Relaxed structures: P63/mmc Mg(10-11) on I4/mcm Ta2Ni(101)

4 cells of Mg(10-11) on 3 of Ta2Ni(101), with [1-210] along [010]; the film is strained by −0.4% and −1.9% in the plane and +0.9% along its normal. The learned potential PET-MAD placed the film on the substrate, for up to three pairs of terminations. DFT then relaxed up to 6 Å on each side of the interface, with the rest of the substrate held and the rest of the film rigid, and the same atoms of each slab alone.

The interface (Mg40Ni21Ta42), relaxed in r2SCAN+rVV10:
103
Lattice="-3.8143 4.8455 0 -7.3262 -9.691 0 0 0 38.4" pbc="T T F"
Ta -7.089 -4.301 7.358
Ta -5.919 0.545 7.358
Ta -0.934 0.545 7.358
Ni -9.583 -3.707 7.496
Ni -4.598 -3.707 7.496
Ni -3.427 1.138 7.496
Ta -9.522 -6.283 7.975
Ta -8.351 -1.438 7.975
Ta -3.367 -1.438 7.975
Ta -7.116 -6.856 9.059
Ta -5.946 -2.011 9.059
Ta -4.775 2.835 9.059
Ni -10.824 -4.606 9.42
Ni -5.839 -4.606 9.42
Ni -4.668 0.24 9.42
Ta -8.366 -3.909 9.73
Ta -3.381 -3.909 9.73
Ta -2.211 0.937 9.73
Ta -9.519 -6.27 10.954
Ta -8.348 -1.424 10.954
Ta -3.364 -1.424 10.954
Ni -7.034 -5.532 11.289
Ni -5.864 -0.686 11.289
Ni -0.879 -0.686 11.289
Ta -6.929 -8.123 11.651
Ta -5.759 -3.277 11.651
Ta -4.588 1.568 11.651
Ta -8.323 -3.875 12.836
Ta -3.338 -3.875 12.836
Ta -2.167 0.97 12.836
Ni -8.214 -6.466 13.182
Ni -7.043 -1.62 13.182
Ni -2.058 -1.62 13.182
Ta -5.721 -5.752 13.528
Ta -4.551 -0.906 13.528
Ta -3.38 3.94 13.528
Ta -6.878 -8.097 14.724
Ta -4.558 1.601 14.729
Ta -5.715 -3.252 14.757
Ni -8.199 -2.544 15.098
Ni -3.236 -2.534 15.1
Ni -2.057 2.297 15.081
Ta -8.069 -5.145 15.42
Ta -6.928 -0.284 15.44
Ta -1.942 -0.288 15.424
Ta -5.652 -5.705 16.649
Ta -3.314 3.954 16.638
Ta -4.517 -0.828 16.655
Ni -9.364 -3.54 16.951
Ni -4.39 -3.448 17.025
Ni -3.245 1.383 16.978
Ta -8.029 -7.607 17.287
Ta -5.719 2.145 17.317
Ta -6.872 -2.755 17.36
Ta -7.934 -5.171 18.529
Ta -6.929 -0.249 18.475
Ta -1.867 -0.215 18.451
Ni -10.525 -4.544 18.913
Ta -5.572 -7.164 18.999
Ni -5.476 -4.423 19.02
Ni -4.462 0.564 18.977
Ta -4.307 -1.956 19.087
Ta -2.838 2.615 19.102
Mg -6.989 -2.842 20.416
Mg -5.389 2.466 20.579
Mg -7.902 -7.886 20.793
Mg -3.09 0.172 21.138
Mg -9.333 -4.945 21.22
Mg -6.049 -5.54 21.331
Mg -5.929 -0.409 21.402
Mg -4.237 -3.146 21.644
Mg -2.741 2.218 23.291
Mg -0.87 -0.259 23.382
Mg -6.475 -2.874 23.551
Mg -4.404 -5.236 23.727
Mg -9.602 -3.17 23.704
Mg -5.795 1.639 23.803
Mg -7.677 -5.654 23.912
Mg -3.959 -0.826 23.913
Mg -8.101 -7.992 25.959
Mg -10.008 -5.57 25.959
Mg -4.438 -3.147 25.959
Mg -6.345 -0.724 25.959
Mg -5.639 -6.052 26.345
Mg -7.546 -3.629 26.345
Mg -1.976 -1.207 26.345
Mg -3.883 1.216 26.345
Mg -8.031 -5.974 28.396
Mg -9.938 -3.551 28.396
Mg -4.368 -1.128 28.396
Mg -6.275 1.295 28.396
Mg -5.571 -4.037 28.79
Mg -7.478 -1.615 28.79
Mg -1.908 0.808 28.79
Mg -3.815 3.231 28.79
Mg -6.053 -6.377 30.874
Mg -7.96 -3.954 30.874
Mg -2.389 -1.532 30.874
Mg -4.297 0.891 30.874
Mg -7.233 -9.271 31.198
Mg -9.14 -6.849 31.198
Mg -3.57 -4.426 31.198
Mg -5.477 -2.003 31.198

The strained slab of P63/mmc Mg(10-11) alone (Mg40), relaxed in r2SCAN+rVV10:
40
Lattice="-3.8143 4.8455 0 -7.3262 -9.691 0 0 0 24" pbc="T T F"
Mg -6.497 -4.793 6.849
Mg -8.404 -2.37 6.849
Mg -2.834 0.052 6.849
Mg -4.741 2.475 6.849
Mg -7.681 -7.683 7.164
Mg -9.589 -5.26 7.164
Mg -4.019 -2.838 7.164
Mg -5.926 -0.415 7.164
Mg -4.499 -5.178 9.302
Mg -6.406 -2.755 9.302
Mg -0.836 -0.332 9.302
Mg -2.743 2.091 9.302
Mg -7.615 -5.662 9.693
Mg -9.523 -3.239 9.692
Mg -3.952 -0.817 9.692
Mg -5.859 1.606 9.693
Mg -8.111 -8.013 11.806
Mg -10.018 -5.59 11.806
Mg -4.448 -3.167 11.806
Mg -6.355 -0.745 11.806
Mg -5.649 -6.073 12.193
Mg -7.556 -3.65 12.193
Mg -1.985 -1.227 12.193
Mg -3.893 1.195 12.193
Mg -8.041 -5.994 14.244
Mg -9.948 -3.571 14.244
Mg -4.378 -1.149 14.244
Mg -6.285 1.274 14.244
Mg -5.58 -4.058 14.638
Mg -7.487 -1.635 14.638
Mg -1.917 0.788 14.638
Mg -3.824 3.211 14.638
Mg -6.062 -6.397 16.722
Mg -7.969 -3.975 16.722
Mg -2.399 -1.552 16.722
Mg -4.306 0.871 16.722
Mg -7.242 -9.292 17.046
Mg -9.15 -6.869 17.046
Mg -3.579 -4.447 17.046
Mg -5.487 -2.024 17.046

The interface (Mg40Ni21Ta42), relaxed in r2SCAN+rVV10:
103
Lattice="-3.8143 4.8455 0 -7.3262 -9.691 0 0 0 38.4" pbc="T T F"
Ta -7.13 -6.867 7.034
Ta -5.959 -2.022 7.034
Ta -4.789 2.824 7.034
Ta -7.245 -4.344 7.997
Ta -6.074 0.502 7.997
Ta -1.089 0.502 7.997
Ni -9.667 -3.663 8.238
Ni -4.682 -3.663 8.238
Ni -3.511 1.183 8.238
Ta -9.558 -6.218 8.492
Ta -8.387 -1.372 8.492
Ta -3.402 -1.372 8.492
Ta -7.158 -6.847 9.83
Ta -5.987 -2.002 9.83
Ta -4.817 2.844 9.83
Ni -10.838 -4.621 10.128
Ni -5.853 -4.621 10.128
Ni -4.683 0.225 10.128
Ta -8.358 -3.896 10.508
Ta -3.373 -3.896 10.508
Ta -2.203 0.95 10.508
Ta -9.529 -6.257 11.705
Ta -8.358 -1.412 11.705
Ta -3.373 -1.412 11.705
Ni -7.036 -5.535 12.04
Ni -5.866 -0.69 12.04
Ni -0.881 -0.69 12.04
Ta -6.934 -8.135 12.378
Ta -5.764 -3.289 12.378
Ta -4.593 1.556 12.378
Ta -8.323 -3.875 13.587
Ta -3.338 -3.875 13.587
Ta -2.167 0.97 13.587
Ni -8.214 -6.466 13.933
Ni -7.043 -1.62 13.933
Ni -2.058 -1.62 13.933
Ta -5.712 -5.751 14.3
Ta -4.541 -0.897 14.303
Ta -3.372 3.935 14.305
Ta -6.877 -8.099 15.472
Ta -5.71 -3.238 15.461
Ta -4.542 1.605 15.486
Ni -8.212 -2.538 15.827
Ni -3.23 -2.528 15.844
Ni -2.051 2.295 15.845
Ta -8.099 -5.137 16.167
Ta -6.932 -0.263 16.183
Ta -1.94 -0.284 16.197
Ta -5.681 -5.734 17.406
Ta -4.519 -0.864 17.419
Ta -3.346 3.926 17.424
Ni -9.379 -3.449 17.736
Ni -4.425 -3.436 17.739
Ni -3.219 1.384 17.773
Ta -6.897 -2.71 18.014
Ta -8.039 -7.66 18.053
Ta -5.723 2.079 18.061
Ta -8.104 -5.089 19.07
Ta -1.984 -0.269 19.201
Ta -7.014 -0.221 19.177
Ni -10.58 -4.444 19.636
Ni -5.744 -4.325 19.621
Ni -4.485 0.457 19.671
Mg -5.663 -6.963 20.041
Mg -4.454 -2.091 20.007
Mg -3.213 2.678 20.107
Mg -5.94 1.783 21.298
Mg -6.956 -2.628 21.399
Mg -8.061 -8.195 21.46
Mg -9.147 -4.919 21.812
Mg -4.731 -4.701 21.888
Mg -3.515 0.05 22.144
Mg -5.31 -6.974 23.746
Mg -5.206 2.971 23.864
Mg -7.09 -4.432 23.97
Mg -4.549 -2.429 24.023
Mg -6.427 -0.031 24.089
Mg -8.581 -7.249 24.207
Mg -10.348 -4.759 24.437
Mg -5.169 -4.742 26.297
Mg -7.076 -2.32 26.297
Mg -1.506 0.103 26.297
Mg -3.413 2.526 26.297
Mg -6.37 -7.648 26.683
Mg -8.277 -5.225 26.683
Mg -2.706 -2.802 26.683
Mg -4.614 -0.379 26.683
Mg -8.762 -7.569 28.734
Mg -10.669 -5.146 28.734
Mg -5.099 -2.724 28.734
Mg -7.006 -0.301 28.734
Mg -6.301 -5.633 29.128
Mg -8.209 -3.21 29.128
Mg -2.638 -0.787 29.128
Mg -4.545 1.636 29.128
Mg -6.783 -7.972 31.212
Mg -8.691 -5.55 31.212
Mg -3.12 -3.127 31.212
Mg -5.027 -0.704 31.212
Mg -6.208 -3.599 31.536
Mg -8.115 -1.176 31.536
Mg -2.545 1.247 31.536
Mg -4.452 3.67 31.536

The interface (Mg40Ni21Ta42), relaxed in r2SCAN+rVV10:
103
Lattice="-3.8143 4.8455 0 -7.3262 -9.691 0 0 0 38.4" pbc="T T F"
Ni -9.597 -3.509 7.005
Ni -4.612 -3.509 7.005
Ni -3.441 1.337 7.005
Ta -9.529 -6.194 7.503
Ta -8.358 -1.349 7.503
Ta -3.373 -1.349 7.503
Ta -7.114 -6.888 8.551
Ta -5.944 -2.042 8.551
Ta -4.773 2.803 8.551
Ni -10.839 -4.608 8.787
Ni -5.854 -4.608 8.787
Ni -4.683 0.237 8.787
Ta -8.281 -3.893 9.049
Ta -3.296 -3.893 9.049
Ta -2.126 0.952 9.049
Ta -9.518 -6.248 10.376
Ta -8.347 -1.403 10.376
Ta -3.362 -1.403 10.376
Ni -7.033 -5.525 10.696
Ni -5.862 -0.679 10.696
Ni -0.877 -0.679 10.696
Ta -6.926 -8.139 11.064
Ta -5.756 -3.293 11.064
Ta -4.585 1.552 11.064
Ta -8.323 -3.875 12.245
Ta -3.338 -3.875 12.245
Ta -2.167 0.97 12.245
Ni -8.214 -6.466 12.592
Ni -7.043 -1.62 12.592
Ni -2.058 -1.62 12.592
Ta -5.721 -5.752 12.938
Ta -4.551 -0.906 12.938
Ta -3.38 3.94 12.938
Ta -6.892 -8.102 14.147
Ta -5.721 -3.256 14.147
Ta -4.551 1.589 14.147
Ni -8.217 -2.532 14.481
Ni -3.229 -2.529 14.501
Ni -2.056 2.303 14.499
Ta -8.113 -5.115 14.836
Ta -6.926 -0.257 14.863
Ta -1.949 -0.284 14.852
Ta -5.678 -5.675 15.981
Ta -3.326 3.992 16.014
Ta -4.499 -0.862 16.062
Ni -9.38 -3.457 16.402
Ni -4.384 -3.43 16.427
Ni -3.228 1.351 16.398
Ta -8.071 -7.603 16.722
Ta -6.913 -2.692 16.681
Ta -5.726 2.114 16.749
Ta -8.097 -5.114 18.027
Ta -1.886 -0.269 18.074
Ta -6.929 -0.21 18.051
Ni -5.604 -4.36 18.223
Ni -10.517 -4.405 18.308
Ni -4.389 0.425 18.345
Ta -5.591 -6.871 18.531
Ta -3.094 2.711 18.518
Ta -4.297 -2.088 18.714
Ta -6.956 -2.751 19.45
Ta -8.059 -7.686 19.591
Ta -5.595 2.144 19.605
Mg -4.753 -4.862 20.621
Mg -2.983 0.461 20.728
Mg -5.692 -0.407 20.97
Mg -3.823 4.174 21.003
Mg -7.842 -5.213 21.054
Mg -9.559 -2.797 21.462
Mg -3.553 -2.471 21.852
Mg -6.49 -2.858 22.182
Mg -8.588 -7.569 22.888
Mg -4.579 1.803 23.131
Mg -6.302 -5.439 23.827
Mg -2.561 -0.495 23.889
Mg -6.996 -0.153 23.996
Mg -10.523 -5.098 24.065
Mg -8.323 -3.063 24.188
Mg -5.002 -2.514 24.508
Mg -6.359 -7.504 26.313
Mg -8.266 -5.081 26.313
Mg -2.696 -2.659 26.313
Mg -4.603 -0.236 26.313
Mg -5.16 -4.597 26.699
Mg -7.067 -2.174 26.699
Mg -1.497 0.249 26.699
Mg -3.404 2.672 26.699
Mg -8.338 -7.098 28.75
Mg -10.245 -4.675 28.75
Mg -4.675 -2.253 28.75
Mg -6.582 0.17 28.75
Mg -5.228 -6.612 29.144
Mg -7.135 -4.19 29.144
Mg -1.564 -1.767 29.144
Mg -3.472 0.656 29.144
Mg -4.747 -4.271 31.228
Mg -6.654 -1.848 31.228
Mg -1.084 0.575 31.228
Mg -2.991 2.998 31.228
Mg -7.227 -6.226 31.552
Mg -9.134 -3.803 31.552
Mg -3.564 -1.38 31.552
Mg -5.471 1.042 31.552
